Relaxed structures from a DFT study of these cases:
- trichloro(cyclopentadienyl)hafnium adsorbed on amorphous MoO3 with 4.1 OH per nm² (a model of molybdenum's native oxide)
- the reaction HfCpCl3 → Hf(C5H5)Cl2* + Cl* (HfCpCl3 = trichloro(cyclopentadienyl)hafnium) on amorphous MoO3 with 4.1 OH per nm² (a model of molybdenum's native oxide)
- the reaction O-H* + HfCpCl3 → O-Hf(C5H5)Cl2* + HCl (HfCpCl3 = trichloro(cyclopentadienyl)hafnium) on amorphous MoO3 with 4.1 OH per nm² (a model of molybdenum's native oxide)
- the reaction O-H* + HfCpCl3 → O-HfCl3* + CpH (HfCpCl3 = trichloro(cyclopentadienyl)hafnium) on amorphous MoO3 with 4.1 OH per nm² (a model of molybdenum's native oxide)

They can include metastable forms and reference structures, such as a clean host or a free molecule. Learned potentials proposed many of the starting structures, and made any amorphous part.

A slab (C5Cl3H11HfMo24O75), relaxed in r2SCAN+rVV10 with the first 43 atoms held:
119
Lattice="13 0 0 -6.5 11.2583 0 0 0 32.5" pbc="T T F"
O -2.15 4.494 6
O -0.95 9.185 7.228
O 8.567 1.091 7.396
Mo -2.117 4.834 7.626
O -1.539 6.527 7.747
O 6.435 5.624 7.984
O 9.152 5.327 8.115
O -0.499 4.086 8.322
O 10.257 3.019 8.43
O 5.812 8.746 8.506
O 2.169 2.164 8.592
O 3.189 4.625 8.637
Mo -1.074 8.255 8.609
O 0.763 7.199 8.722
Mo 8.962 1.84 8.828
O 2.924 8.847 8.979
O 7.749 3.328 9.081
Mo 7.602 5.463 9.164
O -2.623 8.65 9.317
O 4.824 2.537 9.488
Mo 2.947 3.269 9.6
O 0.022 9.267 9.84
O 9.829 0.616 9.915
O -0.38 1.605 9.936
O 7.693 7.056 9.885
Mo 1.635 8.255 9.87
Mo -0.29 3.282 9.985
O -5.095 9.765 10.029
O 7.378 1.193 10.089
Mo 6.277 8.704 10.109
O -2.503 11.09 10.23
Mo 6.331 2.698 10.397
O 1.331 3.843 10.587
O 6.424 4.612 10.554
O -1.199 6.78 10.633
O 5.244 7.024 10.683
O 5.21 9.742 10.908
Mo -3.538 9.984 10.949
O 9.081 5.018 10.977
O -1.529 3.874 11.064
O 2.178 7.141 11.236
O 3.85 4.557 11.278
O 2.118 9.838 11.312
O 3.053 2.054 11.45
Mo 9.027 0.25 11.622
O 9.084 2.449 11.7
Mo 4.913 5.754 11.89
O -2.714 8.586 11.976
O 5.972 2.434 12.053
Mo 9.681 4.038 12.271
Mo -1.51 7.233 12.259
O -4.079 10.902 12.347
O 7.07 8.324 12.406
O 10.325 0.194 12.668
O 7.543 0.506 12.843
O 0.155 7.742 12.782
O -2.131 5.743 12.933
O 0.867 2.062 12.992
Mo 2.776 1.7 13.134
O 6.097 5.06 13.083
O 3.924 6.675 13.08
Mo 1.967 7.105 13.211
O 11.126 3.108 13.477
O 4.566 0.742 13.615
O 8.624 4.391 13.613
O 3.333 3.099 13.877
O 1.507 5.644 13.907
Mo 6.301 1.167 13.991
Mo 7.028 8.377 14.145
Mo -0.491 2.293 14.221
O 2.242 8.277 14.433
O -1.935 7.995 14.455
O 6.632 2.834 14.616
O 7.116 6.671 14.764
O -4.549 9.152 14.782
O 5.613 9.242 14.755
O 12.003 0.74 14.878
O 2.137 0.761 14.883
Mo 6.789 4.758 14.901
H -2.258 10.734 14.902
H 2.891 9.595 14.96
O 6.586 0.215 15.341
O 3.316 10.407 15.369
O 0.095 3.273 15.48
H -0.774 4.778 15.839
O 5.364 4.858 15.759
O -2.481 10.388 15.791
O -1.523 5.387 16.026
Mo -2.454 8.387 16.051
O 8.05 4.638 16.216
H 3.734 6.695 16.254
Mo 4.88 10.569 16.277
O 10.261 2.96 16.419
Mo -4.391 11.063 16.405
O -3.559 6.828 16.475
O -6.133 10.692 16.645
Mo 9.937 4.622 16.753
H 8.519 6.982 16.771
H 10.677 1.625 17.031
O -1.102 8.206 17.007
O 10.938 0.693 17.343
C 3.335 6.655 17.257
H 1.982 8.428 17.33
O -3.833 9.33 17.366
O 4.73 9.285 17.413
O 2.476 0.922 17.589
C 2.415 7.57 17.823
H -4.568 8.841 17.789
Cl 6.785 7.375 17.94
H 4.369 4.887 18.13
C 3.671 5.701 18.245
O 9.983 4.757 18.419
Hf 4.563 7.854 19.067
C 2.182 7.182 19.163
C 2.954 6.024 19.423
H 1.545 7.694 19.867
Cl 3.851 9.843 20.122
H 3.009 5.496 20.361
Cl 5.549 6.979 21.02

A slab (C5Cl3H11HfMo24O75), relaxed in r2SCAN+rVV10 with the first 43 atoms held:
119
Lattice="13 0 0 -6.5 11.2583 0 0 0 32.5" pbc="T T F"
O -2.15 4.494 6
O -0.95 9.185 7.228
O 8.567 1.091 7.396
Mo -2.117 4.834 7.626
O -1.539 6.527 7.747
O 6.435 5.624 7.984
O 9.152 5.327 8.115
O -0.499 4.086 8.322
O 10.257 3.019 8.43
O 5.812 8.746 8.506
O 2.169 2.164 8.592
O 3.189 4.625 8.637
Mo -1.074 8.255 8.609
O 0.763 7.199 8.722
Mo 8.962 1.84 8.828
O 2.924 8.847 8.979
O 7.749 3.328 9.081
Mo 7.602 5.463 9.164
O -2.623 8.65 9.317
O 4.824 2.537 9.488
Mo 2.947 3.269 9.6
O 0.022 9.267 9.84
O 9.829 0.616 9.915
O -0.38 1.605 9.936
O 7.693 7.056 9.885
Mo 1.635 8.255 9.87
Mo -0.29 3.282 9.985
O -5.095 9.765 10.029
O 7.378 1.193 10.089
Mo 6.277 8.704 10.109
O -2.503 11.09 10.23
Mo 6.331 2.698 10.397
O 1.331 3.843 10.587
O 6.424 4.612 10.554
O -1.199 6.78 10.633
O 5.244 7.024 10.683
O 5.21 9.742 10.908
Mo -3.538 9.984 10.949
O 9.081 5.018 10.977
O -1.529 3.874 11.064
O 2.178 7.141 11.236
O 3.85 4.557 11.278
O 2.118 9.838 11.312
O 3.055 2.059 11.462
Mo 9.02 0.251 11.622
O 9.092 2.45 11.675
Mo 4.911 5.755 11.89
O -2.707 8.592 11.982
O 5.969 2.437 12.051
Mo 9.7 4.026 12.251
Mo -1.514 7.23 12.259
O -4.075 10.904 12.348
O 7.111 8.337 12.366
O 10.33 0.207 12.651
O 0.147 7.731 12.788
O 7.542 0.524 12.852
O -2.147 5.744 12.936
O 0.857 2.036 12.986
Mo 2.76 1.697 13.141
O 6.073 5.058 13.107
O 3.916 6.671 13.077
Mo 1.957 7.077 13.212
O 11.113 3.117 13.482
O 4.558 0.75 13.635
O 8.602 4.371 13.576
O 3.3 3.1 13.896
O 1.497 5.596 13.869
Mo 6.292 1.172 14.006
Mo 7.073 8.365 14.107
Mo -0.496 2.289 14.229
O -1.947 7.989 14.483
O 2.207 8.216 14.465
O 6.632 2.855 14.608
O 7.262 6.649 14.695
O 5.63 9.163 14.722
Mo 6.928 4.746 14.848
O -4.539 9.184 14.764
O 2.121 0.763 14.907
O 12.006 0.756 14.89
H 2.838 9.599 14.988
H -2.261 10.746 14.974
O 6.588 0.217 15.346
O 3.321 10.425 15.265
O 0.137 3.267 15.473
H -0.664 4.777 15.885
O 5.583 4.942 15.899
O -2.503 10.388 15.852
H 2.692 4.472 16.002
O 8.206 4.588 16.124
O -1.393 5.391 16.135
Mo -2.454 8.38 16.084
Mo 4.836 10.455 16.286
H 3.45 7.027 16.371
Mo -4.436 11.043 16.411
O 10.403 2.947 16.459
O -3.515 6.8 16.54
O 6.836 10.611 16.621
Mo 10.057 4.597 16.797
H 8.551 6.889 16.833
C 2.794 4.976 16.952
O -1.094 8.217 17.026
H 10.757 1.502 17.078
C 3.197 6.319 17.146
O 4.628 9.15 17.304
O 10.927 0.573 17.406
O -3.872 9.295 17.38
Cl 5.27 2.595 17.52
O 2.351 0.891 17.629
Cl 6.628 6.846 17.862
H -4.563 8.815 17.857
Hf 5.017 4.915 18.061
C 2.609 4.388 18.226
H 2.34 3.359 18.41
O 10.017 4.719 18.466
C 3.259 6.565 18.539
H 3.568 7.488 19.003
C 2.891 5.371 19.206
Cl 5.816 4.591 20.248
H 2.861 5.227 20.274

A slab (C5Cl3H11HfMo24O75), relaxed in r2SCAN+rVV10 with the first 43 atoms held:
119
Lattice="13 0 0 -6.5 11.2583 0 0 0 32.5" pbc="T T F"
O -2.15 4.494 6
O -0.95 9.185 7.228
O 8.567 1.091 7.396
Mo -2.117 4.834 7.626
O -1.539 6.527 7.747
O 6.435 5.624 7.984
O 9.152 5.327 8.115
O -0.499 4.086 8.322
O 10.257 3.019 8.43
O 5.812 8.746 8.506
O 2.169 2.164 8.592
O 3.189 4.625 8.637
Mo -1.074 8.255 8.609
O 0.763 7.199 8.722
Mo 8.962 1.84 8.828
O 2.924 8.847 8.979
O 7.749 3.328 9.081
Mo 7.602 5.463 9.164
O -2.623 8.65 9.317
O 4.824 2.537 9.488
Mo 2.947 3.269 9.6
O 0.022 9.267 9.84
O 9.829 0.616 9.915
O -0.38 1.605 9.936
O 7.693 7.056 9.885
Mo 1.635 8.255 9.87
Mo -0.29 3.282 9.985
O -5.095 9.765 10.029
O 7.378 1.193 10.089
Mo 6.277 8.704 10.109
O -2.503 11.09 10.23
Mo 6.331 2.698 10.397
O 1.331 3.843 10.587
O 6.424 4.612 10.554
O -1.199 6.78 10.633
O 5.244 7.024 10.683
O 5.21 9.742 10.908
Mo -3.538 9.984 10.949
O 9.081 5.018 10.977
O -1.529 3.874 11.064
O 2.178 7.141 11.236
O 3.85 4.557 11.278
O 2.118 9.838 11.312
O 3.056 2.06 11.461
Mo 9.021 0.25 11.623
O 9.096 2.45 11.674
Mo 4.911 5.755 11.89
O -2.707 8.591 11.982
O 5.97 2.437 12.052
Mo 9.701 4.027 12.25
Mo -1.515 7.229 12.259
O -4.074 10.905 12.348
O 7.107 8.344 12.367
O 10.332 0.205 12.65
O 0.146 7.73 12.79
O 7.546 0.528 12.854
O -2.147 5.742 12.935
O 0.86 2.04 12.986
Mo 2.761 1.698 13.14
O 6.073 5.057 13.105
O 3.916 6.672 13.078
Mo 1.957 7.078 13.213
O 11.118 3.119 13.482
O 4.56 0.749 13.634
O 8.604 4.367 13.576
O 3.303 3.099 13.897
O 1.498 5.598 13.872
Mo 6.293 1.175 14.006
Mo 7.074 8.365 14.108
Mo -0.493 2.291 14.231
O -1.953 7.984 14.485
O 2.208 8.218 14.465
O 6.626 2.859 14.609
O 7.277 6.646 14.682
O 5.628 9.155 14.729
Mo 6.931 4.749 14.845
O -4.542 9.19 14.763
O 2.121 0.762 14.905
O 12.01 0.757 14.889
H 2.841 9.604 14.987
H -2.26 10.742 14.974
O 6.588 0.222 15.348
O 3.324 10.43 15.261
O 0.14 3.268 15.476
H -0.662 4.777 15.892
O 5.584 4.958 15.895
O -2.504 10.386 15.852
H 2.685 4.479 16.036
O 8.205 4.588 16.126
O -1.391 5.392 16.139
Mo -2.456 8.377 16.087
Mo 4.835 10.46 16.288
H 3.417 7.043 16.399
Mo -4.436 11.043 16.41
O 10.402 2.949 16.451
O -3.514 6.797 16.549
O 6.835 10.613 16.623
Mo 10.058 4.598 16.798
H 8.552 6.885 16.85
C 2.802 4.981 16.985
O -1.093 8.218 17.025
H 10.757 1.509 17.072
C 3.193 6.329 17.176
O 4.616 9.161 17.31
O 10.927 0.581 17.404
O -3.875 9.294 17.378
Cl 5.297 2.615 17.53
O 2.356 0.89 17.626
Cl 6.632 6.898 17.821
H -4.573 8.811 17.844
Hf 5.047 4.938 18.055
C 2.649 4.387 18.26
H 2.395 3.354 18.446
O 10.018 4.71 18.467
C 3.282 6.57 18.567
H 3.591 7.495 19.028
C 2.941 5.369 19.238
Cl 5.913 4.642 20.221
H 2.934 5.221 20.306

A slab (C5Cl3H11HfMo24O75), relaxed in r2SCAN+rVV10 with the first 43 atoms held:
119
Lattice="13 0 0 -6.5 11.2583 0 0 0 32.5" pbc="T T F"
O -2.15 4.494 6
O -0.95 9.185 7.228
O 8.567 1.091 7.396
Mo -2.117 4.834 7.626
O -1.539 6.527 7.747
O 6.435 5.624 7.984
O 9.152 5.327 8.115
O -0.499 4.086 8.322
O 10.257 3.019 8.43
O 5.812 8.746 8.506
O 2.169 2.164 8.592
O 3.189 4.625 8.637
Mo -1.074 8.255 8.609
O 0.763 7.199 8.722
Mo 8.962 1.84 8.828
O 2.924 8.847 8.979
O 7.749 3.328 9.081
Mo 7.602 5.463 9.164
O -2.623 8.65 9.317
O 4.824 2.537 9.488
Mo 2.947 3.269 9.6
O 0.022 9.267 9.84
O 9.829 0.616 9.915
O -0.38 1.605 9.936
O 7.693 7.056 9.885
Mo 1.635 8.255 9.87
Mo -0.29 3.282 9.985
O -5.095 9.765 10.029
O 7.378 1.193 10.089
Mo 6.277 8.704 10.109
O -2.503 11.09 10.23
Mo 6.331 2.698 10.397
O 1.331 3.843 10.587
O 6.424 4.612 10.554
O -1.199 6.78 10.633
O 5.244 7.024 10.683
O 5.21 9.742 10.908
Mo -3.538 9.984 10.949
O 9.081 5.018 10.977
O -1.529 3.874 11.064
O 2.178 7.141 11.236
O 3.85 4.557 11.278
O 2.118 9.838 11.312
O 3.056 2.059 11.461
Mo 9.019 0.251 11.622
O 9.092 2.451 11.673
Mo 4.911 5.755 11.89
O -2.707 8.591 11.982
O 5.969 2.437 12.051
Mo 9.699 4.026 12.25
Mo -1.515 7.229 12.259
O -4.075 10.904 12.348
O 7.111 8.34 12.366
O 10.33 0.208 12.65
O 0.146 7.729 12.789
O 7.542 0.525 12.852
O -2.149 5.743 12.936
O 0.857 2.037 12.984
Mo 2.76 1.697 13.14
O 6.073 5.058 13.107
O 3.916 6.672 13.077
Mo 1.957 7.079 13.213
O 11.113 3.117 13.481
O 4.559 0.75 13.637
O 8.603 4.371 13.575
O 3.3 3.099 13.896
O 1.5 5.599 13.874
Mo 6.292 1.174 14.006
Mo 7.074 8.366 14.107
Mo -0.496 2.291 14.228
O -1.947 7.99 14.484
O 2.209 8.22 14.463
O 6.63 2.857 14.609
O 7.266 6.649 14.691
O 5.629 9.162 14.722
Mo 6.929 4.748 14.847
O -4.54 9.187 14.764
O 2.119 0.763 14.906
O 12.007 0.759 14.892
H 2.839 9.605 14.987
H -2.26 10.749 14.976
O 6.589 0.22 15.347
O 3.322 10.431 15.262
O 0.137 3.271 15.47
H -0.663 4.778 15.891
O 5.584 4.947 15.899
O -2.504 10.39 15.853
H 2.692 4.468 16.014
O 8.207 4.59 16.124
O -1.39 5.393 16.144
Mo -2.454 8.382 16.085
Mo 4.835 10.457 16.286
H 3.441 7.027 16.375
Mo -4.438 11.044 16.411
O 10.403 2.95 16.463
O -3.514 6.801 16.542
O 6.835 10.611 16.622
Mo 10.058 4.6 16.801
H 8.552 6.891 16.834
C 2.799 4.974 16.963
O -1.094 8.221 17.028
H 10.757 1.504 17.08
C 3.197 6.319 17.152
O 4.621 9.152 17.302
O 10.927 0.574 17.408
O -3.874 9.296 17.38
Cl 5.282 2.601 17.526
O 2.351 0.892 17.628
Cl 6.63 6.865 17.85
H -4.569 8.813 17.85
Hf 5.029 4.923 18.06
C 2.625 4.386 18.238
H 2.361 3.356 18.425
O 10.013 4.722 18.469
C 3.267 6.567 18.544
H 3.574 7.492 19.005
C 2.91 5.372 19.215
Cl 5.848 4.608 20.241
H 2.889 5.229 20.283

A slab (C5Cl3H11HfMo24O75), relaxed in r2SCAN+rVV10 with the first 43 atoms held:
119
Lattice="13 0 0 -6.5 11.2583 0 0 0 32.5" pbc="T T F"
O -2.15 4.494 6
O -0.95 9.185 7.228
O 8.567 1.091 7.396
Mo -2.117 4.834 7.626
O -1.539 6.527 7.747
O 6.435 5.624 7.984
O 9.152 5.327 8.115
O -0.499 4.086 8.322
O 10.257 3.019 8.43
O 5.812 8.746 8.506
O 2.169 2.164 8.592
O 3.189 4.625 8.637
Mo -1.074 8.255 8.609
O 0.763 7.199 8.722
Mo 8.962 1.84 8.828
O 2.924 8.847 8.979
O 7.749 3.328 9.081
Mo 7.602 5.463 9.164
O -2.623 8.65 9.317
O 4.824 2.537 9.488
Mo 2.947 3.269 9.6
O 0.022 9.267 9.84
O 9.829 0.616 9.915
O -0.38 1.605 9.936
O 7.693 7.056 9.885
Mo 1.635 8.255 9.87
Mo -0.29 3.282 9.985
O -5.095 9.765 10.029
O 7.378 1.193 10.089
Mo 6.277 8.704 10.109
O -2.503 11.09 10.23
Mo 6.331 2.698 10.397
O 1.331 3.843 10.587
O 6.424 4.612 10.554
O -1.199 6.78 10.633
O 5.244 7.024 10.683
O 5.21 9.742 10.908
Mo -3.538 9.984 10.949
O 9.081 5.018 10.977
O -1.529 3.874 11.064
O 2.178 7.141 11.236
O 3.85 4.557 11.278
O 2.118 9.838 11.312
O 3.023 2.054 11.477
Mo 9.027 0.251 11.62
O 9.059 2.452 11.717
Mo 4.912 5.757 11.884
O -2.717 8.59 11.968
O 5.975 2.434 12.056
Mo 9.653 4.042 12.297
Mo -1.495 7.248 12.251
O 7.1 8.245 12.354
O -4.096 10.9 12.35
O 10.325 0.2 12.663
O 0.188 7.724 12.745
O 7.535 0.496 12.85
O -2.161 5.796 12.962
O 0.888 2.119 13.143
O 6.107 5.088 13.093
O 3.932 6.676 13.075
Mo 2.753 1.683 13.159
Mo 1.964 7.055 13.217
O 11.121 3.149 13.444
O 4.583 0.661 13.587
O 8.583 4.395 13.628
O 1.502 5.562 13.832
O 3.425 3.025 13.913
Mo 6.278 1.131 13.984
Mo 7.084 8.353 14.085
Mo -0.536 2.384 14.318
O -1.734 8.142 14.371
O 2.207 8.173 14.495
O 6.534 2.828 14.65
O -4.403 9.006 14.696
O 5.731 9.315 14.659
O 7.105 6.691 14.818
O 2.214 0.7 14.941
O 11.981 0.823 14.948
Mo 6.66 4.701 14.921
H 2.876 9.483 15.017
H -2.21 10.653 14.953
O 6.582 0.205 15.348
O 3.354 10.321 15.303
H 8.619 6.612 15.495
O -0.034 3.372 15.6
O 5.205 4.939 15.682
O -2.445 10.276 15.824
O -3.486 6.615 15.912
Mo -2.522 8.252 15.889
O 10.181 3.156 16.102
O 7.838 4.652 16.321
Mo 4.886 10.466 16.268
Mo -4.353 10.98 16.438
O -6.101 10.663 16.634
H -0.859 4.63 16.784
H 10.713 1.464 17.034
O -1.348 7.782 17.04
Mo 9.619 4.391 17.141
O -1.55 5.105 17.292
O -3.852 9.147 17.272
O 4.824 9.147 17.288
O 10.897 0.576 17.402
Cl 1.204 6.119 17.524
O 2.539 0.77 17.674
H -4.36 8.607 17.895
H 0.297 9.476 18.408
O 9.234 3.525 18.512
Hf -0.767 6.538 18.831
Cl -3.424 6.45 18.906
C 0.028 8.876 19.264
H -2.151 9.276 19.491
H 1.941 7.869 19.779
C -1.263 8.766 19.834
C 0.897 8.029 19.99
Cl -0.715 4.545 20.14
C -1.191 7.848 20.907
C 0.148 7.402 21.006
H -2.015 7.52 21.521
H 0.518 6.674 21.709

A slab (C5Cl3H11HfMo24O75), relaxed in r2SCAN+rVV10 with the first 43 atoms held:
119
Lattice="13 0 0 -6.5 11.2583 0 0 0 32.5" pbc="T T F"
O -2.151 4.494 6
O -0.95 9.185 7.229
O 8.567 1.091 7.396
Mo -2.117 4.834 7.626
O -1.539 6.527 7.747
O 6.435 5.624 7.984
O 9.152 5.327 8.115
O -0.499 4.087 8.322
O 10.257 3.019 8.43
O 5.813 8.746 8.506
O 2.169 2.164 8.592
O 3.189 4.625 8.637
Mo -1.074 8.255 8.609
O 0.763 7.199 8.722
Mo 8.963 1.84 8.828
O 2.924 8.847 8.979
O 7.749 3.328 9.081
Mo 7.602 5.463 9.164
O -2.623 8.65 9.317
O 4.824 2.537 9.488
Mo 2.947 3.269 9.6
O 0.022 9.267 9.84
O 9.829 0.616 9.915
O -0.38 1.605 9.937
O 7.693 7.056 9.885
Mo 1.635 8.255 9.87
Mo -0.291 3.282 9.985
O -5.095 9.765 10.029
O 7.378 1.193 10.089
Mo 6.277 8.704 10.109
O -2.503 11.09 10.23
Mo 6.331 2.698 10.397
O 1.331 3.843 10.587
O 6.424 4.612 10.554
O -1.199 6.78 10.633
O 5.244 7.024 10.683
O 5.21 9.742 10.908
Mo -3.538 9.984 10.949
O 9.081 5.018 10.977
O -1.529 3.874 11.064
O 2.178 7.141 11.236
O 3.85 4.557 11.278
O 2.118 9.838 11.312
O 3.024 2.046 11.472
Mo 9.023 0.252 11.625
O 9.067 2.458 11.711
Mo 4.902 5.768 11.888
O -2.72 8.589 11.968
O 5.966 2.432 12.052
Mo -1.492 7.251 12.249
Mo 9.665 4.043 12.292
O 7.132 8.28 12.364
O -4.093 10.89 12.357
O 10.322 0.204 12.669
O 0.179 7.759 12.734
O 7.54 0.518 12.852
O -2.142 5.791 12.963
Mo 2.74 1.668 13.148
O 0.86 2.03 13.104
O 6.139 5.145 13.06
O 3.929 6.697 13.08
Mo 1.981 7.139 13.218
O 11.088 3.143 13.513
O 4.571 0.674 13.609
O 8.626 4.389 13.659
O 3.359 3.03 13.912
O 1.511 5.699 13.944
Mo 6.273 1.162 13.984
Mo 7.095 8.4 14.093
Mo -0.518 2.367 14.323
O -1.761 8.124 14.377
O 2.235 8.353 14.398
O 6.47 2.86 14.626
O 5.745 9.396 14.63
O -4.39 9.034 14.737
O 7.07 6.747 14.831
Mo 6.58 4.746 14.939
O 2.201 0.69 14.955
H 2.867 9.609 15.041
H -2.177 10.697 14.978
O 11.971 0.883 15.113
H 9.821 4.035 15.291
O 6.591 0.247 15.354
O 3.368 10.414 15.382
O 0.07 3.4 15.508
O 5.086 4.979 15.627
H 8.576 6.715 15.569
O -2.408 10.305 15.846
Mo -2.496 8.302 15.913
O -3.535 6.722 16.004
O 10.094 3.866 16.21
O 7.682 4.685 16.326
Mo 4.924 10.419 16.315
Mo -4.334 10.985 16.456
O -6.064 10.601 16.676
O -1.297 7.807 17.044
O 4.833 9.006 17.194
Cl 1.577 7.02 17.306
O -3.8 9.171 17.335
H 11.074 1.354 17.431
O 11.034 0.408 17.632
Mo 9.33 4.867 17.61
O 2.544 0.798 17.679
H -4.456 8.58 17.752
O -2.202 5.665 18.201
Cl 7.874 6.509 18.542
Hf -0.342 6.523 18.596
O 9.045 3.666 18.731
Cl 0.341 4.3 19.037
H -1.987 9.125 19.38
H 0.687 9.364 19.361
C -1.286 8.468 19.873
C 0.121 8.598 19.866
C -1.619 7.302 20.604
C 0.662 7.51 20.595
H 1.711 7.306 20.744
H -2.615 6.915 20.757
C -0.416 6.712 21.055
H -0.329 5.796 21.616

A slab (C5Cl3H11HfMo24O75), relaxed in r2SCAN+rVV10 with the first 43 atoms held:
119
Lattice="13 0 0 -6.5 11.2583 0 0 0 32.5" pbc="T T F"
O -2.15 4.494 6
O -0.95 9.185 7.229
O 8.567 1.091 7.396
Mo -2.117 4.834 7.626
O -1.539 6.527 7.747
O 6.435 5.624 7.984
O 9.152 5.327 8.115
O -0.499 4.086 8.322
O 10.257 3.019 8.43
O 5.812 8.746 8.506
O 2.169 2.164 8.592
O 3.189 4.625 8.637
Mo -1.074 8.255 8.609
O 0.763 7.199 8.722
Mo 8.962 1.84 8.828
O 2.924 8.847 8.979
O 7.749 3.328 9.081
Mo 7.602 5.463 9.164
O -2.623 8.65 9.317
O 4.824 2.537 9.488
Mo 2.947 3.269 9.6
O 0.022 9.267 9.84
O 9.829 0.616 9.915
O -0.38 1.605 9.937
O 7.693 7.056 9.885
Mo 1.635 8.255 9.87
Mo -0.29 3.282 9.985
O -5.095 9.765 10.029
O 7.378 1.193 10.089
Mo 6.277 8.704 10.109
O -2.503 11.09 10.23
Mo 6.331 2.698 10.397
O 1.331 3.843 10.587
O 6.424 4.612 10.554
O -1.199 6.78 10.633
O 5.244 7.024 10.683
O 5.21 9.742 10.908
Mo -3.538 9.984 10.949
O 9.081 5.018 10.977
O -1.529 3.874 11.064
O 2.178 7.141 11.236
O 3.85 4.557 11.278
O 2.118 9.838 11.312
O 3.026 2.047 11.47
Mo 9.025 0.252 11.625
O 9.069 2.458 11.713
Mo 4.904 5.767 11.888
O -2.722 8.587 11.966
O 5.966 2.431 12.053
Mo -1.492 7.251 12.248
Mo 9.666 4.044 12.292
O 7.123 8.283 12.368
O -4.092 10.891 12.357
O 10.323 0.202 12.672
O 0.179 7.756 12.736
O 7.542 0.518 12.85
O -2.142 5.791 12.963
Mo 2.742 1.671 13.147
O 0.863 2.036 13.098
O 6.14 5.144 13.06
O 3.93 6.695 13.081
Mo 1.982 7.134 13.218
O 11.09 3.146 13.516
O 4.572 0.675 13.607
O 8.627 4.39 13.658
O 3.362 3.033 13.908
O 1.512 5.693 13.942
Mo 6.275 1.16 13.983
Mo 7.09 8.4 14.096
Mo -0.516 2.363 14.319
O -1.766 8.133 14.37
O 2.235 8.347 14.4
O 6.481 2.855 14.627
O 5.738 9.389 14.645
O -4.395 9.038 14.734
O 7.074 6.745 14.83
Mo 6.591 4.743 14.938
O 2.2 0.699 14.952
H -2.181 10.708 14.971
O 11.969 0.872 15.094
H 2.863 9.599 15.054
H 9.837 4.039 15.299
O 6.59 0.241 15.35
O 3.36 10.404 15.399
O 0.068 3.384 15.515
O 5.096 4.971 15.627
H 8.577 6.716 15.568
O -2.411 10.314 15.84
Mo -2.501 8.312 15.905
O -3.533 6.728 16.003
O 10.107 3.875 16.22
O 7.693 4.686 16.324
Mo 4.922 10.428 16.32
Mo -4.334 10.996 16.457
O -6.062 10.616 16.678
O -1.3 7.82 17.035
O 4.843 9.028 17.222
Cl 1.579 7.068 17.33
O -3.804 9.18 17.33
H 11.071 1.38 17.406
O 11.037 0.436 17.619
Mo 9.34 4.883 17.614
O 2.551 0.809 17.679
H -4.466 8.591 17.738
O -2.194 5.686 18.204
Cl 7.87 6.519 18.533
Hf -0.348 6.576 18.611
O 9.056 3.686 18.74
Cl 0.348 4.373 19.123
H -0.948 9.646 19.097
C -0.769 8.781 19.718
H 1.446 8.773 19.927
H -2.817 7.945 20.013
C -1.755 7.887 20.204
C 0.493 8.323 20.156
C -1.102 6.875 20.941
C 0.29 7.139 20.908
H -1.572 6.02 21.404
H 1.061 6.53 21.355

A slab (Cl3H5HfMo24O75), relaxed in r2SCAN+rVV10 with the first 43 atoms held:
108
Lattice="13 0 0 -6.5 11.2583 0 0 0 32.5" pbc="T T F"
O -2.15 4.494 6
O -0.95 9.185 7.228
O 8.567 1.091 7.396
Mo -2.117 4.834 7.626
O -1.539 6.527 7.747
O 6.435 5.624 7.984
O 9.152 5.327 8.115
O -0.499 4.086 8.322
O 10.257 3.019 8.43
O 5.812 8.746 8.506
O 2.169 2.164 8.592
O 3.189 4.625 8.637
Mo -1.074 8.255 8.609
O 0.763 7.199 8.722
Mo 8.962 1.84 8.828
O 2.924 8.847 8.979
O 7.749 3.328 9.081
Mo 7.602 5.463 9.164
O -2.623 8.65 9.317
O 4.824 2.537 9.488
Mo 2.947 3.269 9.6
O 0.022 9.267 9.84
O 9.829 0.616 9.915
O -0.38 1.605 9.936
O 7.693 7.056 9.885
Mo 1.635 8.255 9.87
Mo -0.29 3.282 9.985
O -5.095 9.765 10.029
O 7.378 1.193 10.089
Mo 6.277 8.704 10.109
O -2.503 11.09 10.23
Mo 6.331 2.698 10.397
O 1.331 3.843 10.587
O 6.424 4.612 10.554
O -1.199 6.78 10.633
O 5.244 7.024 10.683
O 5.21 9.742 10.908
Mo -3.538 9.984 10.949
O 9.081 5.018 10.977
O -1.529 3.874 11.064
O 2.178 7.141 11.236
O 3.85 4.557 11.278
O 2.118 9.838 11.312
O 3.031 2.048 11.45
Mo 9.027 0.252 11.622
O 9.062 2.448 11.715
Mo 4.907 5.761 11.886
O -2.708 8.601 11.987
O 5.969 2.438 12.054
Mo -1.507 7.239 12.249
Mo 9.655 4.038 12.294
O 7.123 8.295 12.441
O -4.094 10.896 12.351
O 10.324 0.201 12.667
O 7.531 0.495 12.839
O 0.152 7.742 12.778
O 0.86 2.087 13.048
O -2.161 5.781 12.956
Mo 2.734 1.696 13.132
O 6.11 5.11 13.094
O 3.93 6.687 13.071
Mo 1.98 7.144 13.213
O 11.087 3.179 13.506
O 4.568 0.691 13.581
O 8.575 4.407 13.609
O 3.364 3.061 13.882
Mo 6.275 1.138 13.975
O 1.531 5.723 13.995
Mo 7.037 8.392 14.171
Mo -0.525 2.358 14.278
O 2.256 8.388 14.348
O -1.89 8.022 14.449
O 6.547 2.826 14.627
O 5.665 9.339 14.682
O 2.176 0.736 14.901
O 11.961 0.823 14.949
Mo 6.675 4.707 14.91
O 7.022 6.727 14.876
O -4.49 9.057 14.93
H -2.244 10.696 14.865
H 2.852 9.653 15.043
O 6.569 0.201 15.333
O 3.309 10.473 15.389
O 0.071 3.312 15.525
O 5.245 4.88 15.738
O -2.455 10.339 15.755
H 8.428 6.796 15.931
Mo -2.574 8.363 15.978
O 7.932 4.644 16.211
O -3.647 6.756 16.262
Mo 4.852 10.568 16.341
Mo -4.383 11.047 16.424
O 10.117 2.975 16.516
O -6.126 10.769 16.647
O -1.548 5.364 16.855
Mo 9.779 4.601 16.968
O -1.347 7.971 17.103
H 10.635 1.536 17.177
Cl 1.695 7.226 17.217
O 4.831 9.196 17.292
O -3.853 9.296 17.416
O 10.907 0.634 17.51
O 2.556 0.851 17.634
Hf -0.2 6.171 18.057
H -3.521 9.387 18.318
O 9.45 4.578 18.607
Cl 0.679 4.174 18.839
Cl -1.064 7.07 20.024
